Relaxed crystal structures

CdIBr (R3m), relaxed in r2SCAN+D4:
{"group": "R3m", "cell": {"a": 4.145, "c": 19.961}, "sites": [["Cd", "3a", 0, 0, 0], ["Br", "3a", 0, 0, 0.2575], ["I", "3a", 0, 0, 0.7544]]}

CdBr2 (P63mc), relaxed in r2SCAN+D4:
{"group": "P6_3mc", "cell": {"a": 3.996, "c": 12.713}, "sites": [["Cd", "2b", "1/3", "2/3", 0], ["Br", "2a", 0, 0, 0.1229], ["Br", "2b", "1/3", "2/3", 0.377]]}

CdXe2Br2 (P-3m1), relaxed in r2SCAN+D4:
{"group": "P-3m1", "cell": {"a": 4.091, "c": 13.712}, "sites": [["Cd", "1a", 0, 0, 0], ["Br", "2d", "1/3", "2/3", 0.1107], ["Xe", "2d", "2/3", "1/3", 0.3642]]}

LiCdBr3 (P3m1), relaxed in r2SCAN+D4:
{"group": "P3m1", "cell": {"a": 4.083, "c": 9.709}, "sites": [["Cd", "1a", 0, 0, 0], ["Br", "1b", "1/3", "2/3", 0.1603], ["Br", "1c", "2/3", "1/3", 0.848], ["Li", "1b", "1/3", "2/3", 0.4689], ["Br", "1a", 0, 0, 0.515]]}

CdXe2Br2 (P-3m1), relaxed in rev-vdW-DF2:
{"group": "P-3m1", "cell": {"a": 4.092, "c": 13.473}, "sites": [["Cd", "1a", 0, 0, 0], ["Br", "2d", "1/3", "2/3", 0.1139], ["Xe", "2d", "2/3", "1/3", 0.3647]]}

CdXe2Br2 (R-3m), relaxed in r2SCAN+D4:
{"group": "R-3m", "cell": {"a": 4.091, "c": 41.171}, "sites": [["Cd", "3a", 0, 0, 0], ["Br", "6c", 0, 0, 0.3702], ["Xe", "6c", 0, 0, 0.1214]]}
